Relaxed structures: amorphous Ni70Pd30

A learned potential made each cell by melting and quenching, and DFT then relaxed it at 0 K.

A cell of the glass, with its volume free (Ni70Pd30), relaxed in r2SCAN:
100
Lattice="10.646 0 0 0 10.646 0 0 0 10.646" pbc="T T T"
Pd 0.82 4.993 0.185
Ni 6.919 5.041 0.198
Ni 4.823 2.686 0.345
Ni 0.977 8.741 0.327
Pd 9.059 8.509 0.365
Ni 10.471 2.565 0.535
Ni 9.688 0.345 0.653
Ni 3.559 0.423 0.815
Pd 2.295 2.679 1.009
Ni 8.936 6.118 1.017
Ni 2.988 6.856 1.148
Ni 6.816 7.434 1.066
Ni 5.072 9.209 1.242
Ni 7.346 9.953 1.304
Ni 8.671 3.834 1.425
Ni 4.742 4.945 1.407
Ni 7.941 1.507 1.766
Ni 5.61 0.94 1.867
Ni 6.397 3.277 1.929
Pd 0.512 6.93 1.984
Ni 2.702 9.087 2.029
Ni 1.418 0.572 2.216
Ni 2.453 4.866 2.182
Ni 0.156 4.075 2.362
Ni 6.959 5.484 2.536
Pd 10.179 9.582 2.613
Ni 10.058 1.851 2.694
Ni 4.224 2.885 2.716
Pd 4.966 7.169 2.773
Pd 8.119 7.952 3.092
Ni 3.663 0.597 3.25
Ni 8.169 3.169 3.543
Pd 6.191 9.717 3.536
Pd 9.224 5.557 3.583
Ni 2.521 7.011 3.585
Ni 8.431 0.339 3.707
Pd 1.859 2.7 3.687
Ni 3.986 5.025 3.886
Ni 6.34 1.629 3.952
Ni 1.545 9.585 3.986
Ni 5.96 3.909 4.193
Ni 1.146 5.237 4.158
Pd 3.801 8.954 4.421
Pd 0.066 7.642 4.526
Ni 0.137 0.802 4.592
Ni 10.213 3.365 4.714
Ni 6.343 6.233 4.664
Ni 3.966 2.756 5.126
Ni 2.435 0.717 5.312
Ni 4.909 0.396 5.355
Ni 9.32 9.572 5.386
Ni 8.415 2.012 5.511
Ni 4.302 6.686 5.544
Pd 7.853 4.52 5.719
Pd 8.296 7.251 5.709
Ni 7.245 0.018 5.788
Ni 2.687 4.901 5.834
Ni 10.334 5.464 5.919
Pd 5.888 8.57 6.004
Pd 2.102 7.421 6.219
Ni 6.094 2.319 6.269
Pd 1.381 2.823 6.337
Ni 0.954 9.681 6.256
Ni 5.153 4.534 6.363
Ni 3.41 9.708 6.74
Pd 10.038 0.867 6.946
Ni 3.838 1.466 7.115
Ni 9.683 3.411 7.259
Pd 10.37 7.756 7.313
Pd 6.339 6.427 7.563
Ni 3.312 3.65 7.733
Ni 8.854 5.792 7.744
Ni 5.783 10.452 7.744
Ni 1.747 0.672 7.8
Ni 7.704 1.325 7.767
Pd 7.934 8.974 7.761
Ni 7.398 3.684 7.956
Pd 1.002 5.32 7.962
Pd 3.618 6.107 7.968
Ni 4.567 8.374 8.254
Ni 1.892 8.924 8.45
Ni 5.533 1.993 8.56
Pd 1.026 2.909 9.004
Pd 10.201 9.81 8.957
Ni 3.736 10.51 8.972
Pd 5.347 4.353 9.097
Ni 9.514 1.711 9.251
Ni 3.308 2.072 9.412
Ni 7.794 6.86 9.549
Ni 10.266 6.856 9.62
Pd 9.2 4.351 9.652
Ni 2.008 6.941 9.666
Ni 7.891 10.625 9.71
Ni 6.354 8.843 9.781
Pd 7.303 2.47 10.239
Ni 3.152 4.642 10.178
Pd 4.963 6.774 10.232
Ni 5.635 0.385 10.261
Pd 1.396 0.465 10.285
Ni 3.335 8.767 10.388

A cell of the glass, with its volume free (Ni70Pd30), relaxed in r2SCAN:
100
Lattice="10.6485 0 0 0 10.6485 0 0 0 10.6485" pbc="T T T"
Ni 6.687 4.246 0.026
Pd 3.105 10.331 0.202
Pd 0.598 6.026 0.325
Ni 0.182 3.541 0.398
Ni 1.969 1.998 0.505
Ni 10.183 9.289 0.477
Pd 5.717 0.147 0.862
Pd 7.867 8.3 0.934
Ni 8.381 5.784 1.049
Pd 10.195 0.998 1.075
Ni 5.308 8.229 1.137
Pd 3.216 6.631 1.311
Pd 8.601 3.165 1.444
Ni 4.051 4.058 1.732
Ni 3.898 1.591 1.849
Ni 6.122 2.723 1.817
Pd 5.842 5.826 1.81
Pd 1.563 8.691 1.833
Ni 10.019 7.402 1.888
Ni 7.75 0.83 2.088
Ni 1.738 4.579 2.078
Pd 1.672 0.577 2.526
Ni 4.021 9.783 2.554
Ni 0.321 2.809 2.722
Ni 6.574 9.4 2.795
Pd 9.961 5.141 2.949
Pd 9.223 9.55 2.946
Ni 7.831 7.027 3.057
Ni 7.537 4.599 3.192
Ni 2.714 2.851 3.331
Ni 1.293 6.612 3.269
Ni 5.5 0.971 3.361
Ni 5.123 7.663 3.382
Ni 9.47 1.264 3.719
Ni 5.269 3.606 3.835
Ni 7.474 2.479 3.881
Pd 3.545 5.518 3.88
Ni 2.944 8.17 3.882
Ni 9.943 7.497 4.261
Ni 7.413 0.182 4.429
Ni 3.299 0.572 4.388
Pd 0.845 9.584 4.437
Ni 1.291 4.384 4.482
Ni 6.173 5.91 4.463
Ni 5.105 9.657 4.815
Pd 0.862 1.661 4.947
Ni 9.557 3.507 4.854
Ni 8.476 5.861 5.121
Pd 7.271 8.32 5.104
Ni 5.811 1.897 5.451
Ni 1.347 7.376 5.541
Ni 4.378 7.258 5.643
Pd 3.338 2.738 5.692
Ni 7.311 3.982 5.937
Ni 2.965 9.379 5.875
Pd 9.243 10.106 5.92
Ni 8.271 1.773 6.082
Ni 10.594 5.451 6.092
Pd 4.89 4.727 6.157
Ni 2.419 5.52 6.398
Ni 9.528 7.651 6.515
Ni 4.256 0.516 6.625
Ni 6.566 10.571 6.571
Ni 1.154 3.375 6.702
Ni 6.577 6.576 6.755
Ni 1.947 1.001 7.051
Pd 0.809 9.393 7.194
Ni 9.61 3.541 7.266
Ni 5.071 8.8 7.299
Ni 10.264 1.211 7.447
Ni 8.594 5.702 7.534
Ni 2.797 7.698 7.455
Pd 5.348 2.598 7.721
Pd 7.653 8.601 7.799
Ni 0.609 6.915 7.86
Ni 4.588 6.31 7.992
Ni 7.678 2.848 8.193
Pd 3.155 3.98 8.219
Ni 7.977 0.568 8.257
Ni 6.405 4.755 8.294
Ni 3.062 9.902 8.318
Ni 0.618 4.791 8.621
Ni 9.693 9.745 8.837
Pd 5.376 0.314 8.882
Ni 3.11 1.526 8.955
Ni 1 2.57 8.96
Ni 2.492 6.188 9.252
Ni 0.985 0.305 9.466
Pd 9.389 7.307 9.497
Ni 9.436 1.98 9.587
Pd 8.968 4.53 9.649
Pd 4.16 8.05 9.676
Pd 1.39 8.42 9.743
Pd 6.715 6.654 9.76
Ni 6.441 9.095 9.793
Ni 4.569 5.292 10.173
Ni 7.114 1.943 10.279
Pd 4.667 2.715 10.351
Ni 2.422 4.193 10.538
Ni 8.223 10.541 10.527

A cell of the glass, with its volume free (Ni70Pd30), relaxed in r2SCAN:
100
Lattice="10.6493 0 0 0 10.6493 0 0 0 10.6493" pbc="T T T"
Ni 0.1 3.439 0.316
Pd 6.515 8.532 0.415
Ni 8.788 4.843 0.47
Ni 2.097 10.373 0.536
Pd 7.792 0.103 0.739
Pd 4.796 0.039 0.903
Ni 9.029 7.463 0.964
Ni 6.676 3.819 1.145
Ni 0.989 8.295 1.246
Ni 0.292 5.959 1.336
Pd 2.238 4.331 1.431
Pd 10.115 1.226 1.461
Ni 1.845 1.863 1.504
Ni 4.107 2.544 1.687
Ni 7.093 6.158 1.701
Ni 2.788 6.694 1.857
Ni 5.099 7.492 2.047
Pd 4.781 5.006 2.274
Ni 9.765 9.5 2.272
Pd 6.309 1.692 2.432
Ni 8.532 2.854 2.397
Pd 3.247 9.171 2.463
Ni 0.171 3.476 2.666
Ni 9.118 5.219 2.663
Ni 7.675 8.271 2.743
Ni 1.21 10.517 2.761
Ni 5.692 9.603 2.94
Ni 3.684 0.841 3.231
Ni 9.867 7.411 3.226
Ni 2.254 2.835 3.617
Pd 7.965 10.573 3.613
Pd 6.893 4.298 3.695
Ni 2.912 5.179 3.781
Pd 1.539 7.741 3.783
Ni 4.692 2.925 4.046
Ni 6.347 6.916 4.014
Pd 10.11 1.452 4.126
Ni 4.014 7.314 4.069
Pd 0.571 5.225 4.403
Ni 5.669 0.649 4.648
Ni 9.216 3.698 4.628
Ni 10.609 9.597 4.617
Ni 7.49 2.129 4.794
Pd 8.582 6.102 4.887
Ni 3.895 9.653 4.867
Pd 1.847 0.779 5.04
Ni 6.324 9.056 5.128
Ni 8.603 8.521 5.17
Pd 5.088 5.299 5.423
Ni 0.594 2.961 5.848
Pd 3.051 3.696 5.829
Ni 0.008 7.317 5.756
Ni 8.971 0.138 5.936
Ni 3.97 1.383 5.949
Pd 2.563 6.408 6.006
Pd 1.834 9.024 6.228
Ni 5.699 2.925 6.262
Ni 4.699 7.695 6.258
Ni 7.433 4.47 6.374
Ni 6.903 7.015 6.44
Ni 6.859 0.753 6.682
Ni 8.929 2.449 6.666
Ni 9.928 4.816 6.667
Ni 4.998 9.947 6.953
Ni 0.372 0.794 7.066
Ni 7.594 9.228 7.226
Ni 10.116 9.192 7.313
Ni 1.463 4.699 7.449
Ni 2.804 0.194 7.594
Pd 9.069 6.97 7.618
Ni 2.139 2.37 7.707
Ni 5.696 5.537 7.848
Ni 1.1 7.067 7.937
Ni 4.959 1.412 8.083
Ni 4.236 3.635 8.149
Ni 3.312 8.15 8.058
Ni 7.055 2.471 8.187
Ni 10.49 3.036 8.292
Ni 3.376 5.821 8.423
Pd 8.958 0.554 8.532
Ni 8.434 4.347 8.468
Pd 5.778 8.062 8.544
Pd 1.383 9.396 8.996
Ni 6.581 10.549 9.093
Ni 4.261 10.086 9.239
Pd 10.503 5.326 9.345
Ni 8.435 8.854 9.416
Ni 2.05 3.915 9.576
Ni 6.392 4.168 9.572
Pd 0.731 1.284 9.692
Pd 7.598 6.429 9.688
Ni 10.471 7.676 9.854
Pd 3.316 1.705 9.967
Ni 1.969 6.332 10.247
Ni 5.87 1.95 10.343
Pd 8.445 2.501 10.322
Pd 5.032 6.201 10.424
Ni 4.257 3.95 10.499
Pd 3.451 8.277 10.615
Ni 10.182 9.87 10.642

A cell of the glass, with its volume free (Ni70Pd30), relaxed in r2SCAN:
100
Lattice="10.6371 0 0 0 10.6371 0 0 0 10.6371" pbc="T T T"
Ni 4.236 1.572 0.006
Ni 4.967 3.952 0.029
Pd 9.058 3.296 0.211
Ni 10.155 10.362 0.281
Ni 1.791 1.202 0.476
Pd 3.113 5.479 0.567
Ni 7.64 7.086 0.67
Ni 5.554 6.17 0.858
Ni 3.87 8.105 0.86
Pd 1.704 9.43 1.073
Pd 10.019 7.824 1.265
Ni 6.911 3.863 1.422
Pd 0.646 4.227 1.45
Ni 7.49 9.426 1.495
Pd 7.656 1.283 1.627
Ni 3.135 3.069 1.558
Ni 5.067 10.118 1.622
Ni 8.937 5.427 1.653
Pd 10.372 1.625 1.804
Ni 5.334 2.08 1.911
Ni 1.784 7.083 1.867
Ni 3.209 0.79 2.263
Ni 4.774 4.48 2.422
Ni 5.879 7.948 2.394
Ni 4.001 6.737 2.66
Ni 6.767 5.619 2.913
Ni 8.241 7.496 2.914
Ni 3.178 9.108 3.046
Pd 9.331 10.05 3.013
Pd 8.771 3.346 3.116
Ni 2.388 4.885 3.136
Ni 0.102 6.132 3.146
Ni 1.616 2.378 3.166
Ni 1.139 0.029 3.276
Ni 0.557 8.439 3.483
Ni 6.372 3.223 3.695
Pd 5.072 0.529 3.915
Ni 6.837 9.429 3.891
Pd 3.842 2.962 4.233
Ni 0.259 4.058 4.167
Ni 2.317 7.06 4.226
Pd 7.642 1.093 4.396
Pd 8.785 5.571 4.589
Pd 10.216 1.581 4.723
Pd 4.433 5.658 4.728
Ni 6.592 7.033 4.71
Ni 2.775 0.64 4.792
Pd 4.614 8.502 4.963
Pd 8.686 8.354 5.114
Ni 2.116 9.124 5.281
Ni 10.56 9.812 5.441
Ni 1.662 2.653 5.523
Ni 6.552 4.731 5.47
Pd 2.018 5.037 5.72
Pd 0.242 7.05 5.684
Ni 8.278 3.157 5.858
Pd 5.825 2.371 5.999
Pd 5.928 10.405 6.339
Ni 8.542 10.557 6.44
Ni 3.545 1.802 6.718
Ni 4.086 4.187 6.678
Pd 10.339 4.331 6.686
Ni 6.814 8.164 6.721
Pd 3.093 7.22 6.809
Pd 1.184 0.645 6.927
Ni 5.464 6.312 6.97
Pd 8.123 5.759 7.212
Ni 9.739 1.896 7.314
Pd 3.43 9.92 7.346
Ni 1.015 8.764 7.434
Pd 9.147 8.132 7.715
Ni 7.401 1.575 7.765
Ni 1.616 3.058 7.794
Pd 6.176 4.061 8.027
Ni 0.483 6.447 8.088
Ni 5.036 8.374 8.318
Ni 5.169 0.999 8.447
Ni 7.129 9.834 8.422
Ni 9.879 10.378 8.41
Ni 8.584 3.556 8.466
Pd 2.584 5.213 8.541
Ni 4.04 3.133 8.744
Ni 2.731 1.268 8.9
Ni 7.015 7.186 8.942
Ni 0.075 4.302 9.24
Ni 4.875 6.116 9.271
Ni 1.456 10.152 9.331
Pd 2.611 7.811 9.403
Ni 0.188 1.776 9.456
Ni 0.11 8.302 9.631
Ni 9.223 6.25 9.671
Ni 8.496 0.976 9.783
Ni 6.638 2.488 10.014
Ni 3.94 9.97 9.955
Ni 2.075 3.314 10.136
Ni 7.215 5.028 10.054
Ni 8.444 8.968 10.068
Ni 6.301 0.195 10.396
Ni 0.839 6.153 10.463
Ni 5.925 8.53 10.517

A cell of the glass, with its volume free (Ni70Pd30), relaxed in r2SCAN:
100
Lattice="10.6436 0 0 0 10.6436 0 0 0 10.6436" pbc="T T T"
Ni 10.079 1.226 0.167
Ni 8.405 8.646 0.274
Ni 4.444 7.34 0.379
Ni 5.882 0.555 0.495
Ni 1.629 0.11 0.578
Pd 7.746 2.285 0.615
Ni 3.978 9.852 0.687
Pd 5.888 4.747 0.785
Pd 8.452 5.812 0.84
Pd 10.638 7.482 0.792
Ni 3.44 3.516 1.048
Ni 6.233 8.928 1.095
Pd 9.982 3.581 1.32
Ni 1.563 4.72 1.744
Ni 10.309 9.876 1.654
Ni 1.368 2.12 1.822
Ni 7.93 10.458 1.79
Ni 5.266 2.392 1.865
Ni 2.136 7.074 1.937
Ni 6.413 6.79 2.035
Ni 3.312 1.014 2.25
Ni 7.685 4.061 2.343
Ni 2.258 9.376 2.306
Pd 4.005 5.675 2.395
Ni 8.752 7.881 2.455
Ni 4.402 8.3 2.564
Pd 9.689 1.477 2.831
Ni 5.361 10.488 2.758
Pd 10.112 5.706 2.924
Ni 0.509 8.185 3.211
Pd 7.14 1.714 3.28
Ni 3.119 3.503 3.378
Ni 6.828 8.679 3.401
Ni 0.996 0.301 3.586
Ni 0.684 3.516 3.636
Pd 5.691 4.063 3.799
Ni 1.636 5.743 3.978
Ni 4.714 1.674 4.084
Pd 7.734 5.979 4.078
Pd 9.196 9.783 4.069
Ni 5.425 6.788 4.191
Ni 2.848 7.747 4.293
Ni 3.112 10.269 4.256
Pd 8.795 3.527 4.416
Ni 2.365 1.846 4.743
Ni 4.903 8.97 4.84
Ni 3.716 5.384 4.919
Pd 9.82 7.34 5.087
Pd 6.717 10.539 5.075
Ni 0.967 9.165 5.256
Ni 0.142 2.291 5.494
Ni 8.819 1.183 5.562
Ni 10.459 4.97 5.586
Ni 1.957 4.041 5.738
Ni 4.141 3.176 5.835
Pd 7.255 8.032 5.844
Pd 6.575 2.395 5.984
Pd 6.118 5.114 6.223
Pd 4.311 0.603 6.254
Ni 4.457 7.13 6.284
Pd 1.688 6.7 6.431
Ni 3.078 9.03 6.397
Ni 9.611 9.778 6.568
Pd 1.475 0.554 6.671
Ni 8.347 6.024 6.862
Pd 8.835 3.488 7.037
Ni 5.408 9.18 7.245
Ni 3.761 5.048 7.276
Ni 7.446 0.271 7.355
Ni 9.957 7.66 7.449
Ni 1.16 8.998 7.708
Pd 0.864 3.102 7.761
Ni 3.214 2.112 7.874
Ni 10.312 5.337 7.932
Ni 6.168 6.949 7.933
Ni 5.385 3.396 7.964
Pd 9.691 1.084 8.125
Pd 7.872 8.751 8.416
Ni 1.888 5.148 8.53
Pd 3.453 7.45 8.561
Pd 5.414 0.798 8.665
Ni 7.442 2.255 8.724
Pd 3.133 10.118 8.808
Pd 7.373 4.805 9.017
Ni 0.92 7.172 9.106
Ni 1.323 1.138 9.218
Ni 4.909 5.547 9.321
Ni 3.463 3.735 9.402
Ni 9.072 6.766 9.363
Ni 9.551 3.327 9.5
Ni 5.474 9.037 9.555
Pd 10.414 9.553 9.642
Ni 7.913 0.14 9.895
Ni 5.49 2.767 10.163
Ni 6.7 7.066 10.213
Ni 1.369 3.199 10.33
Ni 0.185 5.26 10.318
Ni 3.463 1.483 10.459
Ni 2.686 5.802 10.598
Ni 2.223 8.46 10.615

A cell of the glass, with its volume free (Ni70Pd30), relaxed in r2SCAN:
100
Lattice="10.6413 0 0 0 10.6413 0 0 0 10.6413" pbc="T T T"
Ni 7.043 2.317 0.087
Pd 9.556 2.971 0.145
Ni 5.055 0.835 0.224
Ni 7.405 10.572 0.243
Ni 3.496 9.433 0.309
Ni 5.646 4.125 0.495
Pd 8.468 5.485 0.489
Ni 2.739 1.021 0.58
Ni 9.627 9.532 0.747
Ni 1.842 3.323 1.049
Ni 0.439 1.108 1.138
Ni 0.363 5.264 1.081
Pd 3.401 5.318 1.268
Ni 5.718 9.268 1.328
Pd 6.082 6.477 1.641
Ni 4.219 2.628 1.677
Ni 9.355 7.468 1.759
Pd 1.282 7.733 1.804
Ni 3.796 7.819 1.836
Pd 8.741 1.089 1.972
Ni 6.211 1.447 2.141
Pd 7.771 3.58 2.221
Ni 1.725 10.175 2.232
Ni 7.859 9.276 2.347
Ni 4.116 10.602 2.51
Pd 10.478 3.273 2.579
Ni 2.254 1.833 2.764
Ni 9.402 5.433 2.959
Ni 10.139 9.688 2.951
Pd 5.482 4.315 3.136
Ni 1.365 5.54 3.229
Ni 3.068 3.885 3.437
Ni 5.314 8.371 3.548
Pd 7.636 7.159 3.621
Ni 0.258 1.084 3.736
Ni 6.468 10.45 3.722
Pd 3.825 6.33 3.792
Ni 4.579 1.85 3.938
Pd 2.703 8.739 3.972
Pd 10.4 7.542 4.058
Ni 8.664 0.57 4.326
Ni 6.879 2.205 4.313
Ni 2.479 0.546 4.591
Ni 1.118 3.24 4.58
Pd 7.662 4.678 4.785
Ni 8.616 9.068 5.004
Ni 4.583 10.211 5.019
Pd 9.418 2.725 5.211
Ni 5.85 6.333 5.249
Ni 0.441 9.791 5.172
Pd 10.461 5.296 5.278
Ni 3.039 2.632 5.537
Ni 5.129 3.865 5.565
Ni 6.393 8.648 5.592
Pd 2.598 5.098 5.698
Ni 6.958 0.355 5.993
Ni 8.28 6.88 6.008
Pd 1.55 7.482 5.967
Ni 4.133 7.856 6.04
Ni 0.729 1.344 6.118
Ni 4.947 1.592 6.347
Ni 9.342 0.153 6.581
Pd 7.165 2.802 6.734
Pd 2.598 9.853 6.659
Ni 10.026 8.397 6.873
Ni 9.058 4.586 7.105
Ni 4.588 5.588 7.083
Pd 0.958 3.695 7.228
Ni 6.819 5.218 7.247
Ni 5.143 10.004 7.293
Ni 2.613 1.541 7.477
Ni 0.297 6.219 7.674
Pd 7.724 9.251 7.673
Ni 3.475 3.666 7.769
Pd 9.535 2.19 7.978
Ni 2.676 6.475 7.953
Pd 5.873 7.476 7.951
Ni 0.544 0.028 8.107
Ni 1.325 8.43 8.418
Pd 8.575 6.707 8.463
Ni 3.708 8.488 8.545
Pd 7.092 1.011 8.639
Ni 4.636 1.37 8.633
Ni 5.635 3.554 8.693
Ni 7.895 3.864 9.086
Ni 9.668 9.139 9.106
Ni 2.838 10.604 9.107
Ni 10.108 4.708 9.226
Ni 4.224 5.394 9.447
Pd 1.209 2.091 9.499
Ni 5.629 9.642 9.529
Pd 1.826 4.816 9.649
Ni 6.505 5.733 9.653
Ni 9.527 0.673 9.911
Ni 3.685 3 10.076
Pd 10.619 7.141 10.163
Ni 2.538 7.254 10.287
Ni 4.911 7.49 10.365
Pd 7.564 8.082 10.524
Ni 1.1 9.709 10.465
